Relaxed structures from a DFT study of interstitial H at the perfect screw dislocation in Si (Fd-3m)

They can include metastable forms and reference structures, such as a clean host or a free molecule. Learned potentials proposed many of the starting structures, and made any amorphous part.

The defect in the dipole's cell (HSi576, charge +1), relaxed in r2SCAN:
577
Lattice="20.3435 -18.8596 1.9249 19.8426 18.8596 -1.9245 0 0 15.3992" pbc="T T T"
Si 28.888 9.816 -0.959
Si 13.284 8.966 -0.688
Si 26.652 9.081 -0.731
Si 13.279 6.611 -0.625
Si 15.503 9.773 -0.55
Si 24.411 13.01 -0.573
Si 17.76 5.877 -0.458
Si 24.427 5.929 -0.525
Si 19.971 9.041 -0.49
Si 22.192 9.846 -0.532
Si 15.504 12.13 -0.519
Si 22.188 12.204 -0.482
Si 19.977 6.685 -0.446
Si 17.722 12.933 -0.443
Si 17.786 3.523 -0.318
Si 17.703 15.288 -0.313
Si 19.914 16.104 -0.291
Si 13.568 -0.453 0.049
Si 15.732 0.364 -0.028
Si 39.068 0.386 0.008
Si 19.855 18.455 -0.046
Si 5.599 0.441 0.079
Si 28.749 0.444 0.34
Si 24.628 -3.518 0.399
Si 13.503 -2.812 0.359
Si 5.49 2.785 0.357
Si 34.571 3.476 0.389
Si 26.85 -2.725 0.547
Si 32.362 2.637 0.53
Si 11.318 -3.701 0.642
Si 7.721 3.509 0.607
Si 11.306 -6.021 0.716
Si 7.713 5.884 0.703
Si 29.144 -6.671 0.841
Si 30.014 6.667 0.854
Si 30.021 9.03 0.916
Si 9.054 -6.684 1.042
Si 9.926 9.016 0.971
Si 9.927 6.652 1.05
Si 31.358 -5.901 1.186
Si 27.753 6.019 1.174
Si 12.161 9.761 1.192
Si 25.542 9.852 1.244
Si 31.35 -3.525 1.282
Si 12.203 2.678 1.35
Si 27.655 3.705 1.337
Si 14.408 5.846 1.347
Si 25.544 12.216 1.302
Si 6.764 -2.664 1.378
Si 16.63 6.646 1.441
Si 23.316 6.71 1.412
Si 16.625 9.002 1.391
Si 23.315 9.067 1.376
Si 18.845 9.807 1.434
Si 14.379 12.913 1.393
Si 4.545 -3.486 1.5
Si 33.582 -2.803 1.529
Si 14.423 3.487 1.494
Si 21.098 5.904 1.487
Si 18.838 12.162 1.476
Si 21.056 12.968 1.466
Si 10.285 -0.55 1.601
Si 18.907 2.735 1.642
Si 25.492 2.781 1.563
Si 21.116 3.548 1.623
Si 21.03 15.321 1.605
Si 33.474 -0.458 1.807
Si 23.316 -0.39 1.925
Si 2.201 0.416 1.905
Si 12.404 0.354 1.883
Si 18.983 0.385 1.907
Si 25.48 0.422 1.858
Si 35.703 0.359 1.906
Si 16.777 -0.432 1.956
Si 6.678 -0.339 2.026
Si 19.17 -16.123 2.177
Si 21.379 -15.305 2.199
Si 21.271 -3.544 2.211
Si 16.829 -2.785 2.186
Si 21.353 -12.951 2.331
Si 19.087 -6.701 2.338
Si 21.305 -5.897 2.35
Si 14.617 -3.589 2.289
Si 23.48 -2.731 2.26
Si 35.681 2.701 2.269
Si 4.367 3.575 2.283
Si 16.893 -12.216 2.37
Si 23.571 -12.148 2.407
Si 16.88 -9.858 2.422
Si 23.567 -9.791 2.44
Si 19.101 -9.056 2.38
Si 14.631 -5.944 2.419
Si 14.67 -13.02 2.462
Si 25.788 -6.631 2.516
Si 10.154 -2.773 2.51
Si 31.145 3.491 2.545
Si 12.415 -9.09 2.62
Si 25.787 -8.986 2.578
Si 12.416 -6.741 2.628
Si 28.035 -3.503 2.592
Si 28.026 -5.87 2.706
Si 8.816 2.868 2.653
Si 31.158 5.852 2.698
Si 28.781 0.547 2.843
Si 8.712 0.562 2.93
Si 28.891 9.829 2.899
Si 7.934 -5.866 3.034
Si 11.059 5.85 3.043
Si 32.508 -6.747 3.109
Si 28.901 2.854 3.098
Si 26.66 9.079 3.149
Si 7.946 -3.497 3.154
Si 30.244 -2.778 3.23
Si 11.062 3.483 3.183
Si 13.283 6.636 3.231
Si 26.656 6.723 3.168
Si 13.277 8.999 3.167
Si 24.432 5.935 3.334
Si 15.503 9.781 3.299
Si 22.189 9.839 3.316
Si 15.498 12.137 3.33
Si 24.408 12.999 3.266
Si 34.713 -3.59 3.447
Si 17.753 5.87 3.39
Si 19.973 6.678 3.401
Si 19.968 9.035 3.357
Si 22.186 12.196 3.365
Si 17.716 12.94 3.408
Si 3.396 -2.719 3.482
Si 15.56 2.698 3.476
Si 17.775 3.513 3.529
Si 24.418 3.581 3.488
Si 17.696 15.296 3.539
Si 36.926 -2.786 3.551
Si 22.218 2.764 3.577
Si 19.907 16.107 3.563
Si 26.748 -0.352 3.731
Si 3.245 -0.379 3.819
Si 36.878 -0.434 3.78
Si 15.603 0.356 3.83
Si 22.279 0.414 3.839
Si 39.085 0.384 3.832
Si 19.837 18.456 3.826
Si 13.378 -0.459 3.93
Si 20.092 -0.405 3.862
Si 5.409 0.436 3.897
Si 32.495 0.352 3.853
Si 22.501 -16.094 4.099
Si 18.05 -15.343 4.137
Si 17.947 -3.57 4.127
Si 20.158 -2.756 4.107
Si 30.38 -0.558 4.145
Si 24.629 -3.493 4.247
Si 13.489 -2.803 4.208
Si 5.479 2.795 4.207
Si 34.522 3.489 4.241
Si 18.015 -12.987 4.275
Si 24.691 -12.932 4.334
Si 20.234 -12.179 4.265
Si 20.223 -9.822 4.307
Si 15.755 -6.726 4.331
Si 22.436 -6.66 4.3
Si 17.972 -5.925 4.257
Si 13.546 -12.239 4.432
Si 15.76 -9.082 4.362
Si 22.445 -9.019 4.35
Si 24.658 -5.854 4.397
Si 26.849 -2.676 4.37
Si 32.299 2.678 4.373
Si 26.913 -12.151 4.506
Si 13.541 -9.886 4.498
Si 26.912 -9.796 4.52
Si 11.258 -3.526 4.457
Si 7.662 3.685 4.493
Si 11.266 -5.901 4.553
Si 7.672 6.004 4.568
Si 29.147 -6.688 4.696
Si 30.017 6.655 4.688
Si 29.141 -9.046 4.767
Si 9.931 9.025 4.824
Si 30.02 9.018 4.762
Si 9.05 -6.667 4.9
Si 9.924 6.667 4.896
Si 31.4 -6.025 5.02
Si 27.803 5.886 5.039
Si 31.412 -3.706 5.096
Si 27.806 3.511 5.145
Si 12.159 9.777 5.07
Si 25.528 9.875 5.093
Si 6.773 -2.696 5.198
Si 12.213 2.649 5.227
Si 14.407 5.833 5.195
Si 16.625 9.001 5.239
Si 23.31 9.069 5.228
Si 25.53 12.228 5.156
Si 4.551 -3.503 5.338
Si 14.431 3.471 5.347
Si 21.092 5.908 5.336
Si 16.629 6.642 5.292
Si 23.31 6.713 5.263
Si 18.847 9.806 5.282
Si 18.842 12.163 5.322
Si 14.383 12.911 5.252
Si 21.062 12.972 5.313
Si 33.597 -2.814 5.377
Si 25.573 2.784 5.393
Si 21.04 15.328 5.45
Si 8.691 0.532 5.451
Si 18.896 2.736 5.491
Si 21.103 3.554 5.476
Si 33.666 -0.455 5.684
Si 6.573 -0.372 5.731
Si 18.962 0.385 5.734
Si 25.675 0.441 5.673
Si 16.773 -0.435 5.759
Si 23.452 -0.377 5.767
Si 2.201 0.414 5.803
Si 35.831 0.36 5.763
Si 12.3 0.324 5.876
Si 19.177 -16.126 6.023
Si 21.387 -15.314 6.046
Si 16.822 -2.785 6.027
Si 14.612 -3.594 6.134
Si 21.285 -3.532 6.065
Si 23.5 -2.719 6.118
Si 35.68 2.701 6.095
Si 4.367 3.574 6.138
Si 21.359 -12.958 6.178
Si 16.889 -12.211 6.222
Si 19.101 -9.05 6.232
Si 19.092 -6.694 6.191
Si 21.312 -5.888 6.202
Si 14.667 -13.015 6.32
Si 23.577 -12.155 6.256
Si 16.88 -9.854 6.273
Si 23.568 -9.799 6.289
Si 14.631 -5.948 6.259
Si 12.408 -9.089 6.441
Si 25.794 -9.017 6.422
Si 12.408 -6.731 6.43
Si 25.785 -6.655 6.359
Si 28.007 -3.505 6.412
Si 8.824 2.754 6.36
Si 31.122 3.483 6.421
Si 28.01 -5.871 6.548
Si 10.163 -2.883 6.503
Si 31.139 5.852 6.549
Si 30.36 -0.585 6.663
Si 28.889 9.817 6.741
Si 10.266 -0.578 6.78
Si 7.917 -5.862 6.893
Si 30.256 -2.891 6.936
Si 11.043 5.846 6.886
Si 32.504 -6.728 7.008
Si 7.916 -3.497 7.032
Si 11.03 3.478 7.005
Si 26.65 6.726 6.964
Si 13.284 8.967 7.012
Si 26.656 9.075 6.969
Si 28.918 2.756 7.087
Si 13.279 6.611 7.076
Si 15.503 9.773 7.149
Si 24.411 13.01 7.127
Si 17.76 5.878 7.242
Si 24.435 5.928 7.174
Si 19.971 9.042 7.21
Si 22.192 9.847 7.168
Si 15.504 12.131 7.181
Si 22.188 12.205 7.218
Si 34.713 -3.595 7.299
Si 3.415 -2.721 7.324
Si 15.575 2.706 7.335
Si 24.447 3.574 7.31
Si 19.978 6.686 7.254
Si 17.722 12.933 7.256
Si 36.922 -2.786 7.41
Si 22.234 2.766 7.41
Si 17.783 3.524 7.384
Si 17.703 15.288 7.386
Si 19.914 16.104 7.408
Si 32.397 0.319 7.556
Si 22.281 0.413 7.641
Si 13.568 -0.452 7.748
Si 3.374 -0.377 7.678
Si 20.075 -0.404 7.688
Si 26.661 -0.374 7.713
Si 36.881 -0.437 7.674
Si 15.731 0.365 7.672
Si 39.069 0.385 7.704
Si 19.855 18.455 7.652
Si 5.599 0.441 7.779
Si 22.501 -16.092 7.957
Si 18.047 -15.338 7.976
Si 17.94 -3.565 7.973
Si 20.151 -2.754 7.952
Si 28.781 0.53 7.985
Si 18.019 -12.984 8.119
Si 20.237 -12.178 8.11
Si 22.437 -6.664 8.149
Si 17.965 -5.921 8.105
Si 24.642 -3.506 8.099
Si 13.502 -2.811 8.058
Si 5.491 2.785 8.056
Si 34.534 3.473 8.076
Si 24.694 -12.93 8.193
Si 20.226 -9.823 8.154
Si 15.754 -9.081 8.212
Si 22.446 -9.02 8.197
Si 15.746 -6.724 8.182
Si 24.66 -5.864 8.243
Si 26.863 -2.698 8.243
Si 32.315 2.645 8.19
Si 13.528 -12.228 8.282
Si 13.526 -9.864 8.345
Si 11.318 -3.701 8.342
Si 7.721 3.509 8.307
Si 26.908 -12.129 8.404
Si 26.91 -9.779 8.397
Si 11.306 -6.02 8.416
Si 7.713 5.884 8.402
Si 29.145 -6.671 8.54
Si 30.014 6.675 8.538
Si 29.146 -9.035 8.619
Si 30.023 9.034 8.616
Si 9.055 -6.684 8.742
Si 9.926 9.016 8.671
Si 9.927 6.652 8.75
Si 31.36 -5.903 8.887
Si 27.765 6.006 8.874
Si 12.161 9.762 8.893
Si 25.544 9.85 8.941
Si 31.354 -3.529 8.981
Si 12.202 2.678 9.05
Si 27.752 3.688 8.957
Si 14.407 5.846 9.047
Si 25.545 12.215 9.002
Si 6.763 -2.665 9.077
Si 16.63 6.647 9.141
Si 23.319 6.71 9.108
Si 16.624 9.003 9.091
Si 23.316 9.067 9.075
Si 18.844 9.808 9.134
Si 14.38 12.911 9.094
Si 4.545 -3.487 9.2
Si 33.588 -2.81 9.226
Si 25.565 2.793 9.239
Si 14.421 3.488 9.194
Si 21.1 5.905 9.185
Si 18.838 12.163 9.176
Si 21.055 12.968 9.166
Si 10.285 -0.55 9.301
Si 18.909 2.736 9.34
Si 21.119 3.549 9.318
Si 21.029 15.322 9.305
Si 33.49 -0.467 9.493
Si 25.495 0.434 9.547
Si 23.33 -0.383 9.621
Si 2.201 0.416 9.604
Si 12.403 0.354 9.582
Si 18.982 0.386 9.606
Si 35.713 0.356 9.601
Si 16.777 -0.431 9.655
Si 6.677 -0.339 9.726
Si 19.176 -16.122 9.865
Si 21.383 -15.304 9.893
Si 21.275 -3.541 9.909
Si 16.829 -2.784 9.885
Si 35.699 2.702 9.928
Si 21.355 -12.95 10.028
Si 19.088 -6.7 10.037
Si 21.307 -5.894 10.048
Si 14.618 -3.588 9.989
Si 23.486 -2.725 9.957
Si 4.367 3.575 9.982
Si 16.888 -12.218 10.066
Si 23.572 -12.147 10.105
Si 16.878 -9.86 10.119
Si 23.569 -9.789 10.139
Si 19.1 -9.056 10.078
Si 14.632 -5.943 10.117
Si 14.666 -13.024 10.154
Si 25.791 -6.627 10.214
Si 10.154 -2.773 10.209
Si 31.158 3.493 10.229
Si 12.415 -9.088 10.317
Si 25.788 -8.983 10.277
Si 12.417 -6.739 10.327
Si 28.04 -3.495 10.287
Si 28.029 -5.864 10.404
Si 8.815 2.868 10.354
Si 31.16 5.854 10.381
Si 28.799 0.553 10.504
Si 8.711 0.562 10.63
Si 28.891 9.832 10.595
Si 7.933 -5.866 10.733
Si 11.059 5.85 10.743
Si 32.508 -6.746 10.811
Si 28.92 2.853 10.789
Si 26.661 9.077 10.847
Si 7.946 -3.497 10.853
Si 30.25 -2.772 10.927
Si 11.061 3.483 10.883
Si 13.283 6.636 10.932
Si 26.657 6.719 10.857
Si 13.277 8.998 10.868
Si 24.434 5.935 11.032
Si 15.503 9.781 11
Si 22.189 9.839 11.015
Si 15.497 12.137 11.031
Si 24.408 12.999 10.965
Si 34.714 -3.593 11.147
Si 17.753 5.87 11.089
Si 19.973 6.679 11.099
Si 19.968 9.035 11.057
Si 22.186 12.196 11.064
Si 17.716 12.94 11.109
Si 3.395 -2.718 11.182
Si 15.56 2.698 11.175
Si 17.775 3.514 11.227
Si 24.437 3.58 11.151
Si 17.695 15.296 11.241
Si 36.927 -2.788 11.251
Si 22.231 2.765 11.265
Si 19.906 16.107 11.264
Si 26.765 -0.345 11.416
Si 3.244 -0.378 11.519
Si 36.882 -0.435 11.479
Si 32.52 0.332 11.543
Si 15.602 0.356 11.529
Si 22.283 0.415 11.532
Si 39.088 0.384 11.531
Si 19.836 18.457 11.528
Si 13.378 -0.459 11.63
Si 20.094 -0.404 11.559
Si 5.408 0.436 11.597
Si 22.501 -16.094 11.796
Si 18.063 -15.34 11.822
Si 17.948 -3.569 11.825
Si 20.159 -2.755 11.804
Si 30.385 -0.542 11.826
Si 24.633 -3.489 11.944
Si 13.489 -2.803 11.907
Si 5.476 2.795 11.908
Si 34.605 3.506 11.912
Si 18.02 -12.985 11.967
Si 24.691 -12.931 12.033
Si 20.238 -12.177 11.962
Si 20.226 -9.82 12.005
Si 22.448 -9.016 12.049
Si 15.755 -6.724 12.029
Si 22.439 -6.658 11.998
Si 17.973 -5.923 11.955
Si 32.408 2.675 11.98
Si 13.548 -12.236 12.123
Si 15.762 -9.081 12.06
Si 24.661 -5.851 12.095
Si 26.853 -2.669 12.065
Si 26.913 -12.15 12.205
Si 13.542 -9.884 12.195
Si 26.912 -9.795 12.218
Si 11.257 -3.525 12.156
Si 7.66 3.685 12.193
Si 11.265 -5.899 12.251
Si 7.672 6.004 12.268
Si 29.147 -6.686 12.394
Si 30.016 6.658 12.366
Si 29.141 -9.044 12.466
Si 9.93 9.026 12.523
Si 30.018 9.022 12.459
Si 9.05 -6.665 12.6
Si 9.923 6.667 12.595
Si 31.398 -6.02 12.722
Si 27.799 5.9 12.744
Si 31.409 -3.699 12.797
Si 27.769 3.524 12.8
Si 12.158 9.777 12.77
Si 25.527 9.875 12.789
Si 6.772 -2.696 12.898
Si 12.213 2.649 12.927
Si 14.408 5.833 12.894
Si 16.625 9.001 12.939
Si 23.309 9.069 12.926
Si 25.53 12.228 12.855
Si 4.551 -3.503 13.037
Si 14.431 3.47 13.047
Si 21.09 5.908 13.034
Si 16.629 6.642 12.991
Si 23.308 6.712 12.959
Si 18.847 9.806 12.982
Si 18.843 12.163 13.022
Si 14.382 12.912 12.954
Si 21.062 12.972 13.013
Si 33.597 -2.818 13.079
Si 25.543 2.78 13.085
Si 21.04 15.328 13.15
Si 8.691 0.532 13.151
Si 18.898 2.736 13.185
Si 21.107 3.553 13.165
Si 33.674 -0.46 13.388
Si 6.573 -0.372 13.431
Si 18.963 0.385 13.431
Si 25.674 0.433 13.358
Si 16.774 -0.435 13.458
Si 23.449 -0.379 13.462
Si 2.2 0.414 13.504
Si 35.838 0.358 13.464
Si 12.3 0.323 13.576
Si 19.178 -16.126 13.717
Si 21.388 -15.314 13.743
Si 16.822 -2.785 13.725
Si 14.612 -3.594 13.833
Si 21.284 -3.532 13.763
Si 23.499 -2.721 13.815
Si 35.7 2.698 13.795
Si 4.363 3.574 13.838
Si 21.359 -12.958 13.877
Si 16.903 -12.202 13.918
Si 19.107 -9.047 13.93
Si 19.094 -6.692 13.89
Si 21.313 -5.887 13.9
Si 14.685 -13.001 14.006
Si 23.578 -12.154 13.956
Si 16.886 -9.847 13.97
Si 23.568 -9.798 13.988
Si 14.631 -5.948 13.958
Si 31.505 3.596 14.034
Si 12.409 -9.087 14.138
Si 25.795 -9.016 14.121
Si 12.407 -6.729 14.128
Si 25.786 -6.654 14.058
Si 28.006 -3.502 14.109
Si 8.823 2.754 14.06
Si 28.011 -5.87 14.246
Si 10.163 -2.883 14.203
Si 31.156 5.915 14.238
Si 30.356 -0.566 14.35
H 30.078 2.939 14.431
Si 10.266 -0.578 14.48
Si 7.917 -5.862 14.592
Si 30.253 -2.877 14.637
Si 11.043 5.846 14.586
Si 32.503 -6.727 14.708
Si 7.916 -3.496 14.732
Si 11.03 3.478 14.705
Si 26.639 6.732 14.664
Si 28.522 2.626 14.848
Si 34.71 -3.594 15.004
Si 3.415 -2.72 15.024
Si 15.577 2.706 15.034
Si 24.427 3.575 15.009
Si 36.92 -2.785 15.112
Si 22.22 2.765 15.107
Si 32.395 0.32 15.252
Si 22.279 0.412 15.338
Si 3.374 -0.377 15.378
Si 20.073 -0.404 15.386
Si 26.615 -0.409 15.415
Si 36.879 -0.435 15.381
Si 22.496 -16.092 15.658
Si 18.062 -15.337 15.678
Si 17.94 -3.563 15.672
Si 20.151 -2.754 15.651
Si 18.022 -12.984 15.819
Si 20.239 -12.179 15.81
Si 22.433 -6.668 15.848
Si 17.968 -5.918 15.805
Si 24.693 -12.93 15.893
Si 20.225 -9.824 15.854
Si 15.764 -9.073 15.911
Si 22.446 -9.023 15.897
Si 15.748 -6.718 15.881
Si 24.655 -5.874 15.943
Si 13.562 -12.208 15.977
Si 13.535 -9.846 16.043
Si 26.907 -12.129 16.104
Si 26.91 -9.779 16.096
Si 29.145 -9.036 16.318
